Relaxed structures from a DFT study of these cases:
- HfCl4 adsorbed on a full inhibitor layer of 1,2,4-triazole (bound by triazole → C2H3N3*; 3.8 per nm²) on bare Ru(0001)
- the reaction HfCl4 → HfCl3* + Cl* at a full inhibitor layer of 1,2,4-triazole (bound by triazole → C2H3N3*; 3.8 per nm²) on bare Ru(0001)
- the reaction [C2H2N3]H* + HfCl4 → [C2H2N3]HfCl3* + HCl at a full inhibitor layer of 1,2,4-triazole (bound by triazole → C2H3N3*; 3.8 per nm²) on bare Ru(0001)
- HfCl4 adsorbed on a full inhibitor layer of 1,2,4-triazole (bound by triazole → C2H3N3*; 3.8 per nm²), less one molecule per cell, on bare Ru(0001)
- the reaction HfCl4 → HfCl3* + Cl* at a full inhibitor layer of 1,2,4-triazole (bound by triazole → C2H3N3*; 3.8 per nm²), less one molecule per cell, on bare Ru(0001)

They can include metastable forms and reference structures, such as a clean host or a free molecule. Learned potentials proposed many of the starting structures, and made any amorphous part.

A slab (C10Cl4H15HfN15Ru100), relaxed in r2SCAN+rVV10 with the first 50 atoms held:
145
Lattice="13.485 0 0 -6.7425 11.6784 0 0 0 25" pbc="T T F"
Ru 0 1.557 6
Ru 2.697 1.557 6
Ru 5.394 1.557 6
Ru 8.091 1.557 6
Ru 10.788 1.557 6
Ru -1.349 3.893 6
Ru 1.348 3.893 6
Ru 4.045 3.893 6
Ru 6.742 3.893 6
Ru 9.439 3.893 6
Ru -2.697 6.229 6
Ru 0 6.229 6
Ru 2.697 6.229 6
Ru 5.394 6.229 6
Ru 8.091 6.229 6
Ru -4.046 8.564 6
Ru -1.349 8.564 6
Ru 1.348 8.564 6
Ru 4.045 8.564 6
Ru 6.742 8.564 6
Ru -5.394 10.9 6
Ru -2.697 10.9 6
Ru 0 10.9 6
Ru 2.697 10.9 6
Ru 5.394 10.9 6
Ru 1.348 0.779 8.126
Ru 4.045 0.779 8.126
Ru 6.742 0.779 8.126
Ru 9.439 0.779 8.126
Ru 12.136 0.779 8.126
Ru 0 3.114 8.126
Ru 2.697 3.114 8.126
Ru 5.394 3.114 8.126
Ru 8.091 3.114 8.126
Ru 10.788 3.114 8.126
Ru -1.349 5.45 8.126
Ru 1.348 5.45 8.126
Ru 4.045 5.45 8.126
Ru 6.742 5.45 8.126
Ru 9.439 5.45 8.126
Ru -2.697 7.786 8.126
Ru 0 7.786 8.126
Ru 2.697 7.786 8.126
Ru 5.394 7.786 8.126
Ru 8.091 7.786 8.126
Ru -4.046 10.121 8.126
Ru -1.349 10.121 8.126
Ru 1.348 10.121 8.126
Ru 4.045 10.121 8.126
Ru 6.742 10.121 8.126
Ru 0.002 1.558 10.238
Ru 10.78 1.569 10.235
Ru -1.358 3.875 10.244
Ru 4.021 3.9 10.228
Ru 6.745 3.901 10.242
Ru -2.69 6.24 10.232
Ru 0.002 6.222 10.235
Ru 5.394 6.232 10.238
Ru 2.699 6.251 10.241
Ru 4.054 8.545 10.243
Ru -5.385 10.895 10.247
Ru -0.009 10.91 10.227
Ru 2.687 10.9 10.249
Ru 5.392 10.897 10.235
Ru 5.393 1.546 10.252
Ru 2.703 1.564 10.264
Ru 8.082 1.562 10.266
Ru 1.342 3.888 10.26
Ru 9.449 3.88 10.252
Ru 8.089 6.242 10.25
Ru -4.051 8.564 10.268
Ru -1.368 8.579 10.252
Ru 1.356 8.558 10.25
Ru 6.742 8.566 10.271
Ru -2.702 10.897 10.271
Ru 9.456 0.721 12.317
Ru 1.371 0.806 12.273
Ru 4.024 0.783 12.337
Ru 12.128 0.819 12.274
Ru 0.026 3.119 12.284
Ru 2.648 3.122 12.279
Ru 8.064 3.087 12.329
Ru 5.356 3.162 12.255
Ru -1.308 5.404 12.253
Ru 1.342 5.409 12.267
Ru 4.035 5.431 12.315
Ru 9.453 5.424 12.272
Ru 6.784 5.494 12.294
Ru -0.025 7.747 12.256
Ru 8.086 7.718 12.347
Ru -2.663 7.772 12.342
Ru -1.316 10.143 12.316
Ru 1.316 10.132 12.266
Ru 4.025 10.1 12.265
Ru 6.75 10.209 12.306
Ru 6.754 0.882 12.359
Ru 10.772 3.139 12.372
Ru 2.623 7.765 12.373
Ru 5.349 7.841 12.373
Ru -4.087 10.08 12.362
N 7.314 1.966 14.09
N 7.491 6.594 14.145
N 9.417 0.266 14.332
N 12.254 0.959 14.312
N 5.517 3.434 14.305
N 9.308 5.207 14.323
N -0.061 7.381 14.304
N 2.282 7.353 14.295
N 5.265 8.116 14.343
N 3.923 10.025 14.315
N 6.995 10.901 14.311
N 10.764 3.379 14.357
N 4.145 5.246 14.363
N -4.422 9.886 14.388
N -2.331 7.746 14.458
Cl -0.198 10.348 14.492
H 6.72 7.071 14.649
Cl 3.851 0.769 14.776
H 8.77 0.887 14.831
H 11.744 1.71 14.794
C 6.548 2.727 14.815
C 8.313 5.855 14.894
H 3.693 6 14.887
C 1.189 7.213 14.92
C 13.004 0.153 14.974
C 10.086 4.253 14.985
C 4.878 4.393 15.001
C -1.161 7.343 15.006
H -3.114 7.397 15.01
C 4.605 9.014 14.961
C -5.463 10.347 14.991
C 3.211 10.947 14.972
Hf -2.565 9.942 15.312
H 6.742 2.834 15.893
H 8.14 5.765 15.97
H 1.154 6.982 15.993
H 13.136 0.237 16.056
H 10.055 4.295 16.083
H 5.015 4.445 16.083
H -1.142 7.037 16.056
H 4.568 9.037 16.059
H -5.513 10.355 16.086
H 3.082 10.846 16.053
Cl -3.702 8.499 16.995
Cl -1.644 10.908 17.324

A slab (C10Cl4H15HfN15Ru100), relaxed in r2SCAN+rVV10 with the first 50 atoms held:
145
Lattice="13.485 0 0 -6.7425 11.6784 0 0 0 25" pbc="T T F"
Ru 0 1.557 6
Ru 2.697 1.557 6
Ru 5.394 1.557 6
Ru 8.091 1.557 6
Ru 10.788 1.557 6
Ru -1.349 3.893 6
Ru 1.348 3.893 6
Ru 4.045 3.893 6
Ru 6.742 3.893 6
Ru 9.439 3.893 6
Ru -2.697 6.229 6
Ru 0 6.229 6
Ru 2.697 6.229 6
Ru 5.394 6.229 6
Ru 8.091 6.229 6
Ru -4.046 8.564 6
Ru -1.349 8.564 6
Ru 1.348 8.564 6
Ru 4.045 8.564 6
Ru 6.742 8.564 6
Ru -5.394 10.9 6
Ru -2.697 10.9 6
Ru 0 10.9 6
Ru 2.697 10.9 6
Ru 5.394 10.9 6
Ru 1.348 0.779 8.126
Ru 4.045 0.779 8.126
Ru 6.742 0.779 8.126
Ru 9.439 0.779 8.126
Ru 12.136 0.779 8.126
Ru 0 3.114 8.126
Ru 2.697 3.114 8.126
Ru 5.394 3.114 8.126
Ru 8.091 3.114 8.126
Ru 10.788 3.114 8.126
Ru -1.349 5.45 8.126
Ru 1.348 5.45 8.126
Ru 4.045 5.45 8.126
Ru 6.742 5.45 8.126
Ru 9.439 5.45 8.126
Ru -2.697 7.786 8.126
Ru 0 7.786 8.126
Ru 2.697 7.786 8.126
Ru 5.394 7.786 8.126
Ru 8.091 7.786 8.126
Ru -4.046 10.121 8.126
Ru -1.349 10.121 8.126
Ru 1.348 10.121 8.126
Ru 4.045 10.121 8.126
Ru 6.742 10.121 8.126
Ru -0.004 1.558 10.23
Ru 2.701 1.563 10.224
Ru 10.779 1.565 10.236
Ru -1.358 3.873 10.245
Ru 4.02 3.904 10.234
Ru 6.747 3.904 10.241
Ru -2.691 6.239 10.229
Ru 0.001 6.224 10.234
Ru 5.395 6.234 10.238
Ru 8.09 6.242 10.248
Ru 2.697 6.255 10.242
Ru 4.054 8.544 10.24
Ru -0.007 10.909 10.235
Ru 5.395 10.892 10.243
Ru 5.397 1.534 10.256
Ru 8.082 1.558 10.267
Ru 1.338 3.895 10.253
Ru 9.452 3.877 10.255
Ru -4.05 8.568 10.265
Ru -1.374 8.581 10.251
Ru 1.357 8.563 10.252
Ru 6.742 8.566 10.272
Ru -5.387 10.897 10.263
Ru -2.684 10.897 10.289
Ru 2.689 10.898 10.252
Ru 5.365 3.161 12.244
Ru -0.038 7.741 12.246
Ru 9.46 0.716 12.318
Ru 1.386 0.818 12.26
Ru 4.043 0.803 12.346
Ru 12.141 0.802 12.28
Ru -0.006 3.131 12.27
Ru 2.668 3.118 12.278
Ru 8.07 3.093 12.328
Ru -1.309 5.406 12.252
Ru 1.34 5.417 12.263
Ru 4.037 5.435 12.309
Ru 9.454 5.419 12.267
Ru 6.785 5.498 12.291
Ru 8.084 7.718 12.345
Ru -2.684 7.766 12.337
Ru 1.32 10.131 12.273
Ru 4.025 10.091 12.267
Ru 6.758 10.192 12.331
Ru 6.739 0.89 12.386
Ru 10.777 3.13 12.374
Ru 2.612 7.756 12.385
Ru 5.345 7.833 12.373
Ru -4.079 10.097 12.368
Ru -1.293 10.144 12.383
N 7.332 1.963 14.072
N 7.51 6.61 14.148
N 9.428 0.253 14.336
N 12.279 0.872 14.319
Cl 2.65 1.503 14.306
N 5.536 3.444 14.289
N 9.3 5.182 14.315
N -0.126 7.32 14.27
N 2.217 7.306 14.287
N 5.237 8.076 14.35
N 3.908 9.994 14.316
N 10.76 3.354 14.359
N 4.136 5.236 14.353
N -2.392 7.632 14.386
N -4.307 10.052 14.409
N 6.971 10.757 14.375
Cl -0.108 10.241 14.615
H 6.728 7.071 14.651
H 8.792 0.879 14.841
H 11.77 1.618 14.806
C 6.63 2.81 14.769
C 8.317 5.843 14.887
H 3.661 5.976 14.879
C 1.102 7.179 14.894
Hf -2.478 10.9 14.934
C 12.984 0.039 15.002
C 10.077 4.229 14.98
C 4.892 4.399 14.986
C -1.254 7.372 14.976
H -3.17 7.716 15.031
C 4.574 8.974 14.963
C -5.391 10.377 15.034
C 3.206 10.924 14.973
H 6.943 3.058 15.792
H 8.135 5.738 15.961
H 1.065 6.971 15.973
H 13.083 0.142 16.086
H 10.042 4.272 16.078
H 5.033 4.451 16.068
H -1.21 7.252 16.058
H 4.522 8.993 16.061
H -5.388 10.447 16.13
H 3.073 10.82 16.054
Cl 4.895 0.977 16.457
Cl -2.681 9.522 16.946

A slab (C10Cl4H15HfN15Ru100), relaxed in r2SCAN+rVV10 with the first 50 atoms held:
145
Lattice="13.485 0 0 -6.7425 11.6784 0 0 0 25" pbc="T T F"
Ru 0 1.557 6
Ru 2.697 1.557 6
Ru 5.394 1.557 6
Ru 8.091 1.557 6
Ru 10.788 1.557 6
Ru -1.349 3.893 6
Ru 1.348 3.893 6
Ru 4.045 3.893 6
Ru 6.742 3.893 6
Ru 9.439 3.893 6
Ru -2.697 6.229 6
Ru 0 6.229 6
Ru 2.697 6.229 6
Ru 5.394 6.229 6
Ru 8.091 6.229 6
Ru -4.046 8.564 6
Ru -1.349 8.564 6
Ru 1.348 8.564 6
Ru 4.045 8.564 6
Ru 6.742 8.564 6
Ru -5.394 10.9 6
Ru -2.697 10.9 6
Ru 0 10.9 6
Ru 2.697 10.9 6
Ru 5.394 10.9 6
Ru 1.348 0.779 8.126
Ru 4.045 0.779 8.126
Ru 6.742 0.779 8.126
Ru 9.439 0.779 8.126
Ru 12.136 0.779 8.126
Ru 0 3.114 8.126
Ru 2.697 3.114 8.126
Ru 5.394 3.114 8.126
Ru 8.091 3.114 8.126
Ru 10.788 3.114 8.126
Ru -1.349 5.45 8.126
Ru 1.348 5.45 8.126
Ru 4.045 5.45 8.126
Ru 6.742 5.45 8.126
Ru 9.439 5.45 8.126
Ru -2.697 7.786 8.126
Ru 0 7.786 8.126
Ru 2.697 7.786 8.126
Ru 5.394 7.786 8.126
Ru 8.091 7.786 8.126
Ru -4.046 10.121 8.126
Ru -1.349 10.121 8.126
Ru 1.348 10.121 8.126
Ru 4.045 10.121 8.126
Ru 6.742 10.121 8.126
Ru 5.39 1.544 10.25
Ru 0.003 1.56 10.248
Ru 10.779 1.568 10.238
Ru 4.014 3.9 10.229
Ru 6.747 3.898 10.241
Ru -2.691 6.237 10.239
Ru 0.015 6.213 10.238
Ru 2.701 6.244 10.246
Ru 5.393 6.233 10.242
Ru -1.378 8.589 10.233
Ru 1.355 8.563 10.233
Ru 4.055 8.551 10.242
Ru -0.01 10.908 10.223
Ru 2.689 10.901 10.248
Ru 5.39 10.899 10.241
Ru 2.703 1.563 10.266
Ru 8.083 1.557 10.264
Ru -1.353 3.88 10.251
Ru 1.344 3.892 10.256
Ru 9.45 3.88 10.258
Ru 8.092 6.241 10.251
Ru -4.061 8.568 10.263
Ru 6.741 8.565 10.267
Ru -5.389 10.898 10.251
Ru -2.706 10.902 10.273
Ru -0.054 7.767 12.215
Ru 9.457 0.715 12.317
Ru 1.372 0.814 12.277
Ru 4.025 0.78 12.341
Ru 12.127 0.818 12.278
Ru 6.75 0.873 12.347
Ru 0.022 3.107 12.285
Ru 2.647 3.122 12.287
Ru 5.363 3.149 12.253
Ru 8.074 3.08 12.323
Ru -1.323 5.429 12.266
Ru 4.073 5.411 12.324
Ru 9.453 5.423 12.275
Ru 6.781 5.488 12.287
Ru -2.696 7.791 12.314
Ru -1.313 10.14 12.312
Ru 1.319 10.123 12.262
Ru 4.016 10.088 12.269
Ru 6.743 10.203 12.31
Ru 10.776 3.137 12.379
Ru 1.365 5.427 12.413
Ru 8.075 7.714 12.352
Ru 2.599 7.781 12.351
Ru 5.347 7.834 12.365
Ru -4.094 10.082 12.364
N 2.067 6.709 13.968
N 7.303 1.839 14.093
N 7.471 6.58 14.144
N -0.281 6.99 14.129
N 9.407 0.234 14.328
N 12.243 0.931 14.316
N 5.556 3.357 14.307
N 9.279 5.18 14.325
N 5.193 8.049 14.349
N 3.891 9.984 14.318
N 6.98 10.869 14.32
N 10.73 3.344 14.369
N 4.245 5.197 14.373
C 0.903 6.273 14.434
N -4.423 9.874 14.399
N -2.429 7.738 14.454
Cl -0.188 10.097 14.517
H 6.692 7.04 14.649
Cl 3.904 0.708 14.778
H 8.736 0.847 14.809
H 11.722 1.672 14.802
C 6.579 2.636 14.813
C 8.28 5.824 14.892
H 3.764 5.919 14.902
C -1.353 7.002 14.866
H -3.261 7.401 14.936
C 12.987 0.119 14.98
C 10.042 4.212 14.992
C 4.949 4.322 15.011
C 4.544 8.956 14.965
C -5.469 10.324 15
C 3.181 10.909 14.972
H 0.856 5.604 15.299
Hf -2.561 9.867 15.344
H -1.393 6.458 15.812
H 6.799 2.765 15.883
H 8.092 5.72 15.964
H 3.032 10.802 16.05
H 13.107 0.202 16.063
H 9.986 4.241 16.089
H 5.075 4.359 16.096
H 4.491 8.972 16.063
H -5.521 10.332 16.095
Cl -3.716 8.457 17.029
Cl -1.625 10.852 17.338

A slab (C10H15N15Ru100), relaxed in r2SCAN+rVV10 with the first 50 atoms held:
140
Lattice="13.485 0 0 -6.7425 11.6784 0 0 0 25" pbc="T T F"
Ru 0 1.557 6
Ru 2.697 1.557 6
Ru 5.394 1.557 6
Ru 8.091 1.557 6
Ru 10.788 1.557 6
Ru -1.349 3.893 6
Ru 1.348 3.893 6
Ru 4.045 3.893 6
Ru 6.742 3.893 6
Ru 9.439 3.893 6
Ru -2.697 6.229 6
Ru 0 6.229 6
Ru 2.697 6.229 6
Ru 5.394 6.229 6
Ru 8.091 6.229 6
Ru -4.046 8.564 6
Ru -1.349 8.564 6
Ru 1.348 8.564 6
Ru 4.045 8.564 6
Ru 6.742 8.564 6
Ru -5.394 10.9 6
Ru -2.697 10.9 6
Ru 0 10.9 6
Ru 2.697 10.9 6
Ru 5.394 10.9 6
Ru 1.348 0.779 8.126
Ru 4.045 0.779 8.126
Ru 6.742 0.779 8.126
Ru 9.439 0.779 8.126
Ru 12.136 0.779 8.126
Ru 0 3.114 8.126
Ru 2.697 3.114 8.126
Ru 5.394 3.114 8.126
Ru 8.091 3.114 8.126
Ru 10.788 3.114 8.126
Ru -1.349 5.45 8.126
Ru 1.348 5.45 8.126
Ru 4.045 5.45 8.126
Ru 6.742 5.45 8.126
Ru 9.439 5.45 8.126
Ru -2.697 7.786 8.126
Ru 0 7.786 8.126
Ru 2.697 7.786 8.126
Ru 5.394 7.786 8.126
Ru 8.091 7.786 8.126
Ru -4.046 10.121 8.126
Ru -1.349 10.121 8.126
Ru 1.348 10.121 8.126
Ru 4.045 10.121 8.126
Ru 6.742 10.121 8.126
Ru 0.002 1.555 10.241
Ru 10.775 1.565 10.239
Ru -1.358 3.874 10.248
Ru 4.026 3.902 10.242
Ru 6.732 3.9 10.247
Ru -2.687 6.233 10.229
Ru 0.003 6.224 10.244
Ru 5.389 6.232 10.245
Ru 8.089 6.24 10.244
Ru 4.045 8.542 10.233
Ru -4.047 8.56 10.248
Ru -1.363 8.566 10.243
Ru -2.702 10.902 10.237
Ru -0.004 10.9 10.246
Ru 2.68 10.911 10.243
Ru 5.401 10.901 10.227
Ru 2.691 1.561 10.257
Ru 5.395 1.555 10.253
Ru 8.076 1.552 10.259
Ru 1.339 3.888 10.263
Ru 9.449 3.885 10.253
Ru 2.699 6.249 10.255
Ru 1.361 8.567 10.268
Ru 6.742 8.569 10.269
Ru -5.386 10.897 10.258
Ru 9.404 0.738 12.325
Ru 1.349 0.76 12.334
Ru 4.015 0.771 12.28
Ru 12.104 0.815 12.279
Ru 0.022 3.125 12.29
Ru 2.645 3.105 12.281
Ru 5.352 3.133 12.278
Ru 8.086 3.132 12.27
Ru -1.306 5.417 12.267
Ru 1.338 5.416 12.278
Ru 4.043 5.423 12.339
Ru 9.463 5.432 12.268
Ru 6.784 5.492 12.299
Ru 8.089 7.727 12.336
Ru -2.653 7.795 12.334
Ru -0.016 7.783 12.271
Ru -4.053 10.107 12.342
Ru -1.352 10.146 12.27
Ru 4.034 10.104 12.254
Ru 1.347 10.18 12.325
Ru 6.766 10.186 12.312
Ru 6.658 0.845 12.387
Ru 10.757 3.13 12.365
Ru 2.63 7.764 12.403
Ru 5.351 7.847 12.358
N 7.524 6.631 14.134
N 2.092 11.353 14.135
N -6.157 11.335 14.201
N 12.206 0.98 14.319
N 5.327 3.186 14.338
N 9.3 5.194 14.313
N 2.279 7.472 14.342
N -0.046 7.742 14.324
N -2.315 8.081 14.349
N 5.372 8.172 14.343
N 3.922 9.987 14.301
N -4.197 10.057 14.346
N 6.588 1.209 14.356
N 10.689 3.316 14.36
N 4.179 5.177 14.379
H 8.069 0.143 14.647
H 6.751 7.119 14.63
H 11.628 1.671 14.813
H -3.08 8.559 14.841
C 13.176 0.386 14.921
H 3.77 5.929 14.934
C 8.318 5.863 14.877
C 2.933 10.626 14.875
C -5.157 10.653 14.911
C 6.016 2.169 14.974
C 4.771 4.203 15.012
C 10.029 4.209 14.978
C 1.167 7.554 14.96
C -1.179 7.991 14.986
C 4.704 9.051 14.965
H 8.123 5.754 15.949
H -0.16 0.476 16
H 2.766 10.529 15.951
H -5.271 10.662 16.006
H 6.053 2.234 16.071
H 4.818 4.195 16.104
H 9.977 4.243 16.076
H 1.119 7.464 16.056
H -1.135 8.156 16.066
H 4.694 9.112 16.063

A slab (C10H15N15Ru100), relaxed in r2SCAN+rVV10 with the first 50 atoms held:
140
Lattice="13.485 0 0 -6.7425 11.6784 0 0 0 25" pbc="T T F"
Ru 0 1.557 6
Ru 2.697 1.557 6
Ru 5.394 1.557 6
Ru 8.091 1.557 6
Ru 10.788 1.557 6
Ru -1.349 3.893 6
Ru 1.348 3.893 6
Ru 4.045 3.893 6
Ru 6.742 3.893 6
Ru 9.439 3.893 6
Ru -2.697 6.229 6
Ru 0 6.229 6
Ru 2.697 6.229 6
Ru 5.394 6.229 6
Ru 8.091 6.229 6
Ru -4.046 8.564 6
Ru -1.349 8.564 6
Ru 1.348 8.564 6
Ru 4.045 8.564 6
Ru 6.742 8.564 6
Ru -5.394 10.9 6
Ru -2.697 10.9 6
Ru 0 10.9 6
Ru 2.697 10.9 6
Ru 5.394 10.9 6
Ru 1.348 0.779 8.126
Ru 4.045 0.779 8.126
Ru 6.742 0.779 8.126
Ru 9.439 0.779 8.126
Ru 12.136 0.779 8.126
Ru 0 3.114 8.126
Ru 2.697 3.114 8.126
Ru 5.394 3.114 8.126
Ru 8.091 3.114 8.126
Ru 10.788 3.114 8.126
Ru -1.349 5.45 8.126
Ru 1.348 5.45 8.126
Ru 4.045 5.45 8.126
Ru 6.742 5.45 8.126
Ru 9.439 5.45 8.126
Ru -2.697 7.786 8.126
Ru 0 7.786 8.126
Ru 2.697 7.786 8.126
Ru 5.394 7.786 8.126
Ru 8.091 7.786 8.126
Ru -4.046 10.121 8.126
Ru -1.349 10.121 8.126
Ru 1.348 10.121 8.126
Ru 4.045 10.121 8.126
Ru 6.742 10.121 8.126
Ru 5.408 1.549 10.247
Ru -0.016 1.563 10.248
Ru -1.353 3.897 10.242
Ru 4.035 3.903 10.232
Ru 6.749 3.891 10.242
Ru 2.692 6.24 10.244
Ru 5.385 6.232 10.229
Ru 8.098 6.216 10.221
Ru 4.047 8.542 10.238
Ru 6.732 8.537 10.231
Ru -4.052 8.553 10.225
Ru -5.39 10.909 10.228
Ru -2.694 10.92 10.245
Ru 0.001 10.901 10.247
Ru 5.388 10.907 10.23
Ru 2.697 1.568 10.256
Ru 8.089 1.557 10.284
Ru 10.793 1.558 10.256
Ru 1.336 3.896 10.264
Ru 9.456 3.879 10.261
Ru -2.692 6.245 10.273
Ru -0.007 6.231 10.254
Ru -1.386 8.565 10.278
Ru 1.344 8.567 10.267
Ru 2.689 10.908 10.252
Ru 6.766 10.126 12.247
Ru 9.454 0.721 12.342
Ru 12.183 0.735 12.343
Ru 1.375 0.831 12.267
Ru 4.015 0.805 12.274
Ru 0.014 3.14 12.29
Ru 2.665 3.106 12.273
Ru 5.369 3.122 12.267
Ru 10.822 3.093 12.342
Ru 8.131 3.172 12.323
Ru 1.327 5.44 12.296
Ru 4.041 5.407 12.31
Ru 9.464 5.388 12.314
Ru -1.347 5.466 12.297
Ru 6.755 5.509 12.279
Ru -0.042 7.82 12.311
Ru 8.075 7.801 12.292
Ru -1.36 10.147 12.335
Ru 4.045 10.073 12.267
Ru -4.054 10.194 12.313
Ru 1.389 10.179 12.311
Ru 6.681 0.84 12.386
Ru 2.624 7.728 12.358
Ru -2.765 7.807 12.373
Ru 5.363 7.798 12.371
N -4.383 8.722 13.761
N 2.124 11.294 14.149
N 8.799 4.339 14.197
N 7.373 10.343 14.223
N 12.783 0.557 14.346
N 5.245 3.09 14.321
N 10.785 3.067 14.345
N 4.013 5.028 14.334
N 6.952 5.693 14.316
N 2.254 7.216 14.288
N 3.926 9.874 14.315
N 6.543 1.136 14.369
N 5.304 7.986 14.355
N 0.115 8.164 14.352
C -4.8 9.853 14.39
N -1.305 9.963 14.403
H 8.107 0.081 14.668
H 6.368 6.379 14.812
H 12.461 1.318 14.943
C 9.832 3.684 14.904
C 7.92 5.095 14.914
H 3.507 5.753 14.857
C 1.215 7.558 14.941
C 2.949 10.537 14.886
C -6.564 11.414 14.888
C 5.924 2.077 14.971
C 4.595 4.058 14.98
C 4.658 8.883 14.975
C -0.545 9.107 15.024
H -1.685 10.693 14.991
H -4.219 10.252 15.225
H -6.169 11.621 15.887
H 9.747 3.748 16
H 8.084 5.202 15.99
H 1.153 7.413 16.031
H 2.775 10.436 15.961
H 5.914 2.134 16.071
H 4.559 4.017 16.072
H 4.614 8.921 16.072
H -0.39 9.182 16.104

A slab (C10Cl4H15HfN15Ru100), relaxed in r2SCAN+rVV10 with the first 50 atoms held:
145
Lattice="13.485 0 0 -6.7425 11.6784 0 0 0 25" pbc="T T F"
Ru 0 1.557 6
Ru 2.697 1.557 6
Ru 5.394 1.557 6
Ru 8.091 1.557 6
Ru 10.788 1.557 6
Ru -1.349 3.893 6
Ru 1.348 3.893 6
Ru 4.045 3.893 6
Ru 6.742 3.893 6
Ru 9.439 3.893 6
Ru -2.697 6.229 6
Ru 0 6.229 6
Ru 2.697 6.229 6
Ru 5.394 6.229 6
Ru 8.091 6.229 6
Ru -4.046 8.564 6
Ru -1.349 8.564 6
Ru 1.348 8.564 6
Ru 4.045 8.564 6
Ru 6.742 8.564 6
Ru -5.394 10.9 6
Ru -2.697 10.9 6
Ru 0 10.9 6
Ru 2.697 10.9 6
Ru 5.394 10.9 6
Ru 1.348 0.779 8.126
Ru 4.045 0.779 8.126
Ru 6.742 0.779 8.126
Ru 9.439 0.779 8.126
Ru 12.136 0.779 8.126
Ru 0 3.114 8.126
Ru 2.697 3.114 8.126
Ru 5.394 3.114 8.126
Ru 8.091 3.114 8.126
Ru 10.788 3.114 8.126
Ru -1.349 5.45 8.126
Ru 1.348 5.45 8.126
Ru 4.045 5.45 8.126
Ru 6.742 5.45 8.126
Ru 9.439 5.45 8.126
Ru -2.697 7.786 8.126
Ru 0 7.786 8.126
Ru 2.697 7.786 8.126
Ru 5.394 7.786 8.126
Ru 8.091 7.786 8.126
Ru -4.046 10.121 8.126
Ru -1.349 10.121 8.126
Ru 1.348 10.121 8.126
Ru 4.045 10.121 8.126
Ru 6.742 10.121 8.126
Ru -0.012 1.554 10.219
Ru 2.702 1.563 10.236
Ru -1.353 3.894 10.247
Ru 1.351 3.906 10.208
Ru 4.04 3.904 10.237
Ru 6.738 3.9 10.239
Ru 9.447 3.89 10.24
Ru 5.393 6.24 10.239
Ru 8.094 6.245 10.247
Ru -4.045 8.568 10.249
Ru -1.351 8.56 10.236
Ru 4.051 8.553 10.239
Ru -2.702 10.899 10.231
Ru 0.007 10.905 10.237
Ru 5.386 10.905 10.249
Ru 5.412 1.537 10.262
Ru 8.077 1.544 10.274
Ru 10.776 1.561 10.263
Ru -2.694 6.229 10.256
Ru 0.002 6.219 10.27
Ru 2.697 6.234 10.256
Ru 1.354 8.561 10.267
Ru 6.741 8.573 10.269
Ru -5.392 10.89 10.257
Ru 2.677 10.908 10.267
Ru 0.023 3.095 12.225
Ru 1.383 0.817 12.277
Ru 4.013 0.784 12.278
Ru 12.132 0.811 12.319
Ru 2.671 3.096 12.271
Ru 5.389 3.136 12.264
Ru 8.085 3.126 12.256
Ru 1.351 5.393 12.327
Ru 4.079 5.436 12.312
Ru 9.43 5.412 12.266
Ru 6.76 5.49 12.269
Ru 8.101 7.719 12.341
Ru -2.706 7.781 12.279
Ru 0.01 7.817 12.289
Ru 2.681 7.753 12.339
Ru -4.093 10.086 12.334
Ru -1.397 10.126 12.279
Ru 1.308 10.072 12.324
Ru 4.023 10.116 12.279
Ru 6.754 10.205 12.322
Ru 9.42 0.734 12.354
Ru 6.711 0.835 12.418
Ru 10.738 3.12 12.361
Ru -1.352 5.492 12.351
Ru 5.356 7.869 12.365
N 7.528 6.731 14.168
N 0.515 8.854 14.199
Cl 2.787 1.505 14.277
N 5.451 3.264 14.321
N 9.025 4.989 14.285
N 4.322 5.261 14.341
N 2.473 7.572 14.313
N 5.335 8.192 14.342
N -4.285 9.889 14.318
N -1.492 9.938 14.319
N 3.964 10.079 14.333
N 7.073 10.873 14.334
N 9.308 0.221 14.37
N 12.286 0.931 14.421
N 6.688 1.271 14.355
N 10.53 3.23 14.434
H 6.733 7.23 14.633
Hf -0.876 3.384 14.655
Cl 1.377 4.612 14.75
C 8.079 5.759 14.849
Cl -1.472 5.9 14.778
H -2.35 10.138 14.835
H 8.558 0.686 14.89
H 3.88 6.011 14.88
C 1.504 8.135 14.892
C -0.535 9.323 14.92
C 13.104 0.053 15.025
H 11.448 1.13 14.974
C 6.127 2.248 14.963
C 9.686 4.041 14.99
C 4.89 4.285 14.985
C 4.675 9.08 14.969
C -5.295 10.28 14.967
C 3.169 10.918 14.993
H 7.764 5.553 15.876
H 1.37 8.081 15.982
H -0.559 9.139 15.996
H 13.23 0.109 16.11
H 6.16 2.317 16.061
H 9.525 4.018 16.075
H 4.914 4.278 16.078
H 4.66 9.109 16.068
H -5.342 10.244 16.063
H 3.022 10.776 16.068
Cl -0.637 2.802 16.998
